Relaxed structures: Pbcn Mo2C(010) on P21/c La2Si2O7(001)

4 cells of Mo2C(010) on 2 of La2Si2O7(001), with [20-1] along [110]; the film is strained by +1.4% and −4.8% in the plane and +2.0% along its normal. The learned potential PET-MAD placed the film on the substrate, for up to three pairs of terminations. DFT then relaxed up to 6 Å on each side of the interface, with the rest of the substrate held and the rest of the film rigid, and the same atoms of each slab alone.

The interface (32 C, 24 La, 64 Mo, 84 O and 24 Si atoms), relaxed in r2SCAN+rVV10:
228
Lattice="5.4243 8.7458 0 -5.4243 8.7458 0 0 0 46.08" pbc="T T F"
O -1.926 3.251 7.093
O -1.926 11.997 7.093
La -3.741 10.898 7.631
La 1.684 10.898 7.631
O 0.544 3.92 7.717
O 0.544 12.666 7.717
Si -1.016 4.219 8.036
Si -1.016 12.964 8.036
O -1.374 5.777 8.071
O -1.374 14.523 8.071
O -4.178 6.981 9.242
O 1.246 6.981 9.242
O 0.098 1.232 9.305
La -1.108 7.543 9.328
La 4.316 7.543 9.328
O 0.098 9.978 9.305
O -2.484 9.982 9.538
O 2.94 9.982 9.538
O -1.272 3.617 9.58
O -1.272 12.363 9.58
Si -1.139 2.062 10.005
Si -1.139 10.808 10.005
Si -3.954 6.635 10.784
Si 1.471 6.635 10.784
O 1.414 5.079 11.255
O -2.571 7.35 11.288
O 2.853 7.35 11.288
O 1.414 13.825 11.255
O 0.222 7.448 11.51
O 0.222 16.194 11.51
O -0.895 1.913 11.591
La -3.961 9.674 11.553
La 1.464 9.674 11.553
O -0.895 10.659 11.591
Si 1.575 4.435 12.746
O -3.46 11.619 12.682
O 1.965 11.619 12.682
Si 1.575 13.18 12.746
La -1.223 7.076 13.433
La 4.201 7.076 13.433
O 0.219 4.668 13.626
O -2.616 5.109 13.56
O 2.808 5.109 13.56
O 0.219 13.414 13.626
O -2.697 9.041 13.723
O 2.728 9.041 13.723
O 0.138 0.736 13.79
O 0.138 9.482 13.79
La -1.255 2.703 13.917
La -1.255 11.449 13.917
Si -4.053 8.808 14.604
Si 1.371 8.808 14.604
O -4.443 7.246 14.668
O 0.981 7.246 14.668
O -1.645 6.428 15.732
O 3.78 6.428 15.732
La 1.495 5.317 15.788
La 1.495 14.063 15.788
O -2.654 11.843 15.923
O 2.77 11.843 15.923
O -3.883 9.431 16.097
O 1.542 9.431 16.097
O 0.181 3.019 16.179
O 0.181 11.764 16.179
Si -3.879 10.971 16.603
Si 1.545 10.971 16.603
Si -1.358 6.52 17.315
Si -1.358 15.266 17.315
O 0.006 5.727 17.739
O 0.006 14.473 17.739
O -1.354 8.061 17.821
O 4.07 8.061 17.821
O -2.583 5.648 17.995
O 2.841 5.648 17.995
La -1.307 3.428 18.131
La -1.307 12.174 18.131
O -3.592 11.064 18.186
O 1.832 11.064 18.186
O -0.794 1.5 19.251
Si -1.184 8.684 19.314
Si 4.24 8.684 19.314
O -0.794 10.246 19.251
La 1.442 6.043 20.002
La 1.442 14.788 20.002
O 0.049 8.01 20.129
O 0.049 16.756 20.129
O -2.54 8.451 20.195
O 2.884 8.451 20.195
O -0.031 4.078 20.292
O -0.031 12.824 20.292
O -2.621 12.383 20.358
O 2.803 12.383 20.358
La -4.014 10.415 20.485
La 1.41 10.415 20.485
Si -1.383 4.286 21.197
Si -1.384 13.048 21.197
O -1.806 5.846 21.264
O 3.62 5.849 21.328
O 0.843 6.54 22.232
La -1.319 7.838 22.275
La 4.158 7.901 22.335
O 1.041 15.401 22.284
O 0.072 1.293 22.459
O 0.113 9.991 22.505
O -2.519 10.19 22.642
O -1.223 3.648 22.683
O -1.111 12.432 22.719
O 2.987 9.993 22.997
Si -1.123 10.846 23.17
Si -1.086 2.141 23.299
Si 1.191 6.541 23.789
Si 1.196 15.51 23.862
O 2.535 7.372 24.145
O -3.036 7.824 24.221
O 1.358 5.035 24.403
O -0.054 7.401 24.461
O -0.208 16.001 24.479
O 1.563 14.119 24.64
O -0.475 2.123 24.793
O -1.006 10.584 24.753
La 1.384 9.587 24.852
La -3.787 10.195 24.858
O 2.236 11.621 24.993
La -1.406 14.298 25.622
Si 1.679 12.879 25.721
Si 1.093 4.77 26.043
La -1.809 6.857 26.019
O 2.18 3.522 26.178
O -0.501 4.851 26.226
O 0.239 12.69 26.481
O 1.887 6.103 26.63
O -2.884 4.871 26.913
C -2.12 8.359 28.049
C 1.996 10.497 27.997
C -0.837 14.902 28.082
C 0.574 3.956 28.339
Mo -1.271 4.637 28.29
Mo 0.14 11.255 28.29
Mo -3.053 11.928 28.318
Mo 0.985 14.134 28.313
Mo 2.688 6.814 28.395
Mo -3.984 8.986 28.381
Mo 3.829 9.771 28.352
Mo -0.232 7.609 28.484
C 3.302 8.327 29.65
Mo -1.495 9.675 29.644
C 0.549 12.678 29.647
Mo -0.022 2.556 29.737
C -0.832 6.071 29.669
Mo -2.751 6.955 29.717
Mo 1.359 9.186 29.675
C -3.473 10.477 29.652
Mo -1.445 13.498 29.696
Mo -0.205 16.173 29.702
Mo 2.512 11.798 29.776
Mo 1.131 5.27 29.856
C -0.099 9.396 31.236
C -1.46 2.837 31.29
Mo -1.367 4.874 31.331
C 2.626 5.022 31.3
Mo 2.742 7.099 31.321
C -4.18 7.213 31.25
Mo -0.247 7.341 31.336
Mo -4.053 9.272 31.314
Mo 3.814 9.53 31.32
Mo 0 11.453 31.305
Mo -2.938 11.698 31.327
Mo 1.13 13.902 31.286
C -0.113 0.645 32.8
Mo -0.001 2.681 32.788
C -2.843 5.032 32.812
Mo 1.133 5.181 32.797
Mo -2.712 7.062 32.781
C 1.245 7.223 32.806
Mo 1.354 9.25 32.775
Mo -1.576 9.543 32.767
C -1.462 11.572 32.81
Mo 2.478 11.739 32.79
Mo -1.357 13.611 32.789
Mo -0.223 16.099 32.77
Mo -1.357 4.796 34.34
Mo 2.712 6.983 34.34
Mo -0.225 7.44 34.342
Mo -4.069 9.169 34.34
Mo 3.843 9.627 34.342
Mo 0 11.356 34.34
Mo -2.937 11.813 34.342
Mo 1.131 13.999 34.342
C 0.565 3.932 34.371
C -2.148 8.305 34.371
C 1.921 10.491 34.371
C -0.791 14.864 34.371
C -0.791 6.117 35.846
C 3.277 8.304 35.846
C -3.504 10.49 35.846
C 0.565 12.677 35.846
Mo -0.011 2.617 35.873
Mo 1.141 5.248 35.871
Mo -2.723 6.99 35.873
Mo 1.345 9.177 35.873
Mo -1.571 9.621 35.871
Mo 2.497 11.807 35.871
Mo -1.367 13.55 35.873
Mo -0.215 16.18 35.871
C -1.468 2.833 37.457
Mo -1.29 4.866 37.456
C 2.601 5.019 37.457
Mo 2.779 7.053 37.456
C -4.18 7.206 37.457
Mo -0.289 7.362 37.458
Mo -4.002 9.239 37.456
C -0.112 9.392 37.457
Mo 3.779 9.548 37.458
Mo 0.067 11.425 37.456
Mo -3.002 11.735 37.458
Mo 1.067 13.921 37.458
Mo 0.147 2.582 38.687
Mo 0.985 5.273 38.682
Mo -2.566 6.955 38.687
Mo 1.503 9.142 38.687
Mo -1.727 9.646 38.682
Mo 2.341 11.832 38.682
Mo -1.21 13.514 38.687
Mo -0.371 16.205 38.682
C -0.113 0.648 39.039
C -2.825 5.02 39.039
C 1.243 7.207 39.039
C -1.469 11.58 39.039

The strained slab of Pbcn Mo2C(010) alone (32 C and 64 Mo atoms), relaxed in r2SCAN+rVV10:
96
Lattice="5.4243 8.7458 0 -5.4243 8.7458 0 0 0 24" pbc="T T F"
C 0.572 3.949 6.555
C -2.14 8.322 6.555
C 1.928 10.509 6.555
C -0.784 14.882 6.555
Mo -1.294 4.643 6.867
Mo 2.774 6.83 6.866
Mo -0.274 7.628 6.866
Mo -4.006 9.016 6.867
Mo 3.795 9.814 6.866
Mo 0.062 11.203 6.866
Mo -2.986 12.001 6.866
Mo 1.083 14.187 6.866
Mo -0.042 2.596 8.14
Mo 1.186 5.303 8.14
C -0.784 6.136 8.11
Mo -2.754 6.969 8.14
C 3.284 8.322 8.109
Mo 1.314 9.155 8.14
Mo -1.526 9.676 8.14
C -3.496 10.508 8.109
Mo 2.542 11.862 8.14
C 0.572 12.695 8.109
Mo -1.398 13.528 8.14
Mo -0.17 16.235 8.14
C -1.462 2.856 9.708
C 2.606 5.042 9.708
C -4.174 7.229 9.708
C -0.106 9.415 9.708
Mo -1.337 4.925 9.772
Mo 2.731 7.112 9.772
Mo -0.231 7.346 9.772
Mo -4.049 9.298 9.772
Mo 3.838 9.533 9.772
Mo 0.019 11.484 9.772
Mo -2.943 11.719 9.772
Mo 1.125 13.906 9.772
Mo -0.001 2.707 11.238
Mo 1.146 5.191 11.238
Mo -2.714 7.08 11.238
Mo 1.355 9.267 11.238
Mo -1.566 9.564 11.238
Mo 2.502 11.751 11.238
Mo -1.358 13.639 11.238
Mo -0.21 16.124 11.238
C -0.106 0.67 11.257
C -2.818 5.043 11.257
C 1.25 7.229 11.257
C -1.462 11.602 11.257
C 0.572 3.95 12.822
Mo -1.349 4.814 12.791
Mo 2.719 7.001 12.791
Mo -0.218 7.458 12.792
C -2.14 8.323 12.822
Mo -4.061 9.187 12.791
Mo 3.851 9.644 12.792
C 1.928 10.509 12.822
Mo 0.007 11.373 12.791
Mo -2.93 11.831 12.792
Mo 1.138 14.017 12.792
C -0.784 14.882 12.822
Mo -0.004 2.635 14.323
Mo 1.148 5.266 14.321
C -0.784 6.135 14.296
Mo -2.716 7.008 14.323
C 3.284 8.322 14.296
Mo 1.352 9.195 14.323
Mo -1.564 9.639 14.321
C -3.496 10.508 14.296
Mo 2.505 11.825 14.321
C 0.572 12.695 14.296
Mo -1.36 13.568 14.323
Mo -0.208 16.198 14.321
C -1.461 2.851 15.907
Mo -1.282 4.884 15.906
C 2.608 5.037 15.907
Mo 2.786 7.071 15.906
C -4.173 7.224 15.907
Mo -0.282 7.38 15.908
Mo -3.994 9.257 15.906
C -0.104 9.41 15.907
Mo 3.786 9.566 15.908
Mo 0.074 11.443 15.906
Mo -2.994 11.753 15.908
Mo 1.074 13.939 15.908
Mo 0.154 2.6 17.137
Mo 0.992 5.291 17.132
Mo -2.558 6.973 17.137
Mo 1.51 9.159 17.137
Mo -1.72 9.663 17.132
Mo 2.348 11.85 17.132
Mo -1.202 13.532 17.137
Mo -0.364 16.223 17.132
C -0.106 0.665 17.489
C -2.818 5.038 17.489
C 1.25 7.225 17.489
C -1.462 11.598 17.489

The strained slab of Pbcn Mo2C(010) alone (32 C and 64 Mo atoms), relaxed in r2SCAN+rVV10:
96
Lattice="5.4243 8.7458 0 -5.4243 8.7458 0 0 0 24" pbc="T T F"
C -0.073 0.168 6.584
C -2.786 4.541 6.584
C 1.283 6.727 6.584
C -1.429 11.1 6.584
Mo -0.181 2.116 6.732
Mo 1.384 4.779 6.732
Mo -2.893 6.489 6.732
Mo 1.175 8.675 6.732
Mo -1.328 9.151 6.732
Mo 2.74 11.338 6.732
Mo -1.537 13.048 6.732
Mo 0.028 15.711 6.732
C 0.602 3.447 8.131
C -2.111 7.819 8.131
C 1.958 10.006 8.131
C -0.755 14.379 8.131
Mo -1.347 4.285 8.213
Mo 2.722 6.471 8.213
Mo -0.161 6.983 8.211
Mo -4.059 8.657 8.213
Mo 3.908 9.17 8.211
Mo 0.01 10.844 8.213
Mo -2.873 11.356 8.211
Mo 1.195 13.543 8.211
Mo 0.042 2.109 9.675
Mo 1.164 4.785 9.675
C -0.753 5.634 9.697
Mo -2.671 6.482 9.675
C 3.315 7.821 9.697
Mo 1.398 8.668 9.675
Mo -1.548 9.158 9.675
C -3.465 10.007 9.697
Mo 2.52 11.344 9.675
C 0.603 12.193 9.697
Mo -1.315 13.041 9.675
Mo -0.192 15.717 9.675
C -1.431 2.354 11.224
C 2.637 4.541 11.224
C -4.143 6.727 11.224
C -0.075 8.914 11.224
Mo -1.301 4.38 11.28
Mo 2.768 6.567 11.28
Mo -0.207 6.888 11.28
Mo -4.013 8.753 11.28
Mo 3.861 9.074 11.28
Mo 0.055 10.94 11.28
Mo -2.919 11.261 11.28
Mo 1.149 13.447 11.28
Mo 0.042 2.197 12.735
Mo 1.163 4.698 12.735
Mo -2.67 6.57 12.735
Mo 1.399 8.756 12.735
Mo -1.549 9.071 12.735
Mo 2.519 11.258 12.735
Mo -1.314 13.129 12.735
Mo -0.193 15.631 12.735
C -0.077 0.168 12.785
C -2.789 4.541 12.785
C 1.279 6.727 12.785
C -1.433 11.1 12.785
C 0.602 3.449 14.312
Mo -1.311 4.301 14.311
Mo 2.757 6.488 14.311
Mo -0.196 6.969 14.316
C -2.11 7.822 14.312
Mo -4.023 8.674 14.311
Mo 3.873 9.155 14.316
C 1.958 10.008 14.312
Mo 0.045 10.861 14.311
Mo -2.908 11.341 14.316
Mo 1.16 13.528 14.316
C -0.754 14.381 14.312
Mo 0.013 2.124 15.819
Mo 1.193 4.773 15.825
C -0.756 5.633 15.831
Mo -2.699 6.496 15.819
C 3.312 7.819 15.831
Mo 1.369 8.683 15.819
Mo -1.519 9.146 15.825
C -3.468 10.006 15.831
Mo 2.549 11.332 15.825
C 0.6 12.192 15.831
Mo -1.343 13.056 15.819
Mo -0.163 15.705 15.825
Mo -1.48 4.301 17.23
Mo 2.588 6.487 17.23
Mo -0.028 6.968 17.23
Mo -4.192 8.673 17.23
Mo 4.04 9.155 17.23
Mo -0.124 10.86 17.23
Mo -2.74 11.341 17.23
Mo 1.328 13.528 17.23
C -1.43 2.355 17.437
C 2.638 4.541 17.437
C -4.142 6.728 17.437
C -0.074 8.914 17.437

The interface (32 C, 24 La, 64 Mo, 84 O and 24 Si atoms), relaxed in r2SCAN+rVV10:
228
Lattice="5.4243 8.7458 0 -5.4243 8.7458 0 0 0 46.08" pbc="T T F"
O -0.005 4.089 6.583
O -0.005 12.835 6.583
La 1.495 5.597 6.833
O -2.684 12.591 6.752
O 2.74 12.591 6.752
La 1.495 14.343 6.833
Si -1.318 4.247 7.481
Si -1.318 12.992 7.481
O -1.51 5.895 7.718
O -1.51 14.64 7.718
O -1.134 3.49 8.915
O 1.218 6.728 8.88
O -1.134 12.236 8.915
O 1.218 15.474 8.88
La -1.241 7.782 9.116
La 4.183 7.782 9.116
O 0.071 1.001 9.169
O 0.071 9.747 9.169
O -2.416 9.898 9.503
O 3.008 9.898 9.503
Si -1.078 2.062 9.687
Si -1.078 10.808 9.687
Si -4.023 6.577 10.486
Si 1.401 6.577 10.486
O 1.389 5.036 10.959
O -2.671 7.328 10.977
O 2.753 7.328 10.977
O 1.389 13.782 10.959
O 0.139 7.409 11.121
O 0.139 16.154 11.121
La -4.012 9.739 11.23
La 1.412 9.739 11.23
O -0.738 2.287 11.263
O -0.738 11.032 11.263
O -3.46 11.619 12.4
O 1.965 11.619 12.4
Si 1.575 4.435 12.464
Si 1.575 13.18 12.464
La -1.223 7.076 13.151
La 4.201 7.076 13.151
O 0.219 4.668 13.344
O -2.616 5.109 13.278
O 2.808 5.109 13.278
O 0.219 13.414 13.344
O -2.697 9.041 13.441
O 2.728 9.041 13.441
O 0.138 0.736 13.507
O 0.138 9.482 13.507
La -1.255 2.703 13.635
La -1.255 11.449 13.635
Si -4.053 8.808 14.322
Si 1.371 8.808 14.322
O -4.443 7.246 14.385
O 0.981 7.246 14.385
O -1.645 6.428 15.45
O 3.78 6.428 15.45
La 1.495 5.317 15.505
La 1.495 14.063 15.505
O -2.654 11.843 15.641
O 2.77 11.843 15.641
O -3.883 9.431 15.815
O 1.542 9.431 15.815
O 0.181 3.019 15.897
O 0.181 11.764 15.897
Si -3.879 10.971 16.321
Si 1.545 10.971 16.321
Si -1.358 6.52 17.033
Si -1.358 15.266 17.033
O 0.006 5.727 17.457
O -1.354 8.061 17.539
O 4.07 8.061 17.539
O 0.006 14.473 17.457
O -2.583 5.648 17.713
O 2.841 5.648 17.713
La -1.307 3.428 17.848
La -1.307 12.174 17.848
O -3.592 11.064 17.904
O 1.832 11.064 17.904
O -0.794 1.5 18.969
Si -1.184 8.684 19.032
Si 4.24 8.684 19.032
O -0.794 10.246 18.969
La 1.442 6.043 19.719
La 1.442 14.788 19.719
O 0.049 8.01 19.847
O 0.049 16.756 19.847
O -2.54 8.451 19.913
O 2.884 8.451 19.913
O -0.031 4.078 20.01
O -0.031 12.824 20.01
O -2.621 12.383 20.076
O 2.803 12.383 20.076
La -4.014 10.415 20.203
La 1.41 10.415 20.203
Si -1.389 4.323 20.887
O 3.622 5.878 20.909
Si -1.388 13.072 20.883
O -1.812 5.873 20.956
O 0.941 6.694 21.976
La -1.287 7.829 22.083
La 4.161 7.755 22.108
O 0.059 1.304 22.18
O 0.065 10.13 22.216
O 0.831 15.048 22.227
O -1.184 3.707 22.399
O 2.862 10.168 22.409
O -1.235 12.481 22.403
O -2.561 10.159 22.452
Si -1.176 2.147 22.84
Si -1.192 10.937 22.87
Si 1.198 6.872 23.552
Si 1.167 15.444 23.763
O -2.88 7.559 23.87
O 2.564 7.673 23.881
O 0.059 7.891 24.111
O 1.074 5.384 24.196
O 0.051 16.579 24.165
La -4.023 9.684 24.318
La 1.476 9.809 24.32
O -0.908 1.96 24.43
O -0.939 10.774 24.471
O 1.109 14.253 24.891
O 2.18 11.906 25.399
O 1.544 3.191 25.513
Si 1.778 4.848 25.54
O -2.093 13.817 25.703
Si 1.628 13.282 26.055
La -0.878 3.534 26.171
La -1.566 11.78 26.454
O 0.783 5.349 26.761
O -2.527 5.109 26.955
O 0.553 12.819 27.205
C -1.13 2.693 28.555
C -4.011 7.089 28.609
C 0.152 9.299 28.56
C -2.35 13.644 28.642
Mo 1.164 5.555 28.738
Mo -2.183 6.344 28.774
Mo 2.42 12.258 28.828
Mo 0.752 1.964 28.9
Mo 2.039 8.611 28.902
Mo -0.381 16.578 28.896
Mo -1.714 9.993 28.952
Mo -0.511 12.957 29.009
Mo -0.5 4.112 30.145
C 1.542 7.067 30.099
Mo -0.445 7.843 30.095
Mo 3.626 10.17 30.14
C 0.17 0.537 30.172
C -2.488 4.911 30.163
Mo 3.503 6.263 30.228
Mo -3.301 8.403 30.197
Mo 0.81 10.598 30.199
C -1.143 11.47 30.22
Mo -3.086 12.322 30.175
Mo 0.985 14.542 30.336
C 0.888 3.821 31.73
C -1.806 8.179 31.72
C 2.231 10.379 31.738
Mo 0.733 1.761 31.814
Mo 1.001 5.884 31.799
Mo -1.945 6.132 31.808
Mo 2.096 8.311 31.79
Mo -1.688 10.23 31.838
Mo 2.361 12.433 31.811
C -0.507 14.753 31.807
Mo -0.361 16.814 31.817
Mo -0.623 12.689 31.87
Mo -0.581 3.966 33.266
C -0.478 6.001 33.301
Mo 3.472 6.171 33.305
Mo -0.368 8.034 33.268
C 3.569 8.207 33.289
Mo -3.295 8.331 33.27
Mo 3.687 10.234 33.268
C -3.2 10.372 33.29
Mo 0.761 10.523 33.274
Mo -3.078 12.41 33.275
C 0.892 12.553 33.306
Mo 0.983 14.595 33.302
Mo 0.764 1.86 34.835
Mo 0.988 5.775 34.833
Mo -1.949 6.233 34.835
Mo 2.12 8.419 34.835
Mo -1.724 10.148 34.833
Mo 2.344 12.335 34.833
Mo -0.592 12.792 34.835
Mo -0.368 16.707 34.833
C -1.159 2.724 34.864
C 2.909 4.911 34.864
C -3.871 7.097 34.864
C 0.197 9.284 34.864
C 0.197 0.537 36.339
C -2.515 4.91 36.339
C 1.553 7.096 36.339
C -1.159 11.469 36.339
Mo -0.582 4.04 36.364
Mo 3.486 6.227 36.364
Mo -0.379 7.969 36.366
Mo -3.295 8.413 36.364
Mo 3.689 10.156 36.366
Mo 0.774 10.6 36.364
Mo -3.091 12.342 36.366
Mo 0.977 14.529 36.366
C 0.877 3.812 37.95
Mo 1.055 5.845 37.949
C -1.835 8.185 37.95
Mo -1.657 10.218 37.949
C 2.233 10.371 37.95
Mo 2.411 12.404 37.949
C -0.479 14.744 37.95
Mo -0.301 16.777 37.949
Mo 0.699 1.782 37.95
Mo -2.013 6.154 37.95
Mo 2.055 8.341 37.95
Mo -0.657 12.714 37.95
Mo -0.739 4.065 39.175
Mo 3.329 6.252 39.175
Mo -0.221 7.934 39.18
Mo -3.451 8.438 39.175
Mo 3.847 10.121 39.18
Mo 0.617 10.625 39.175
Mo -2.933 12.307 39.18
Mo 1.135 14.493 39.18
C -0.481 6 39.532
C 3.587 8.186 39.532
C -3.193 10.372 39.532
C 0.875 12.559 39.532
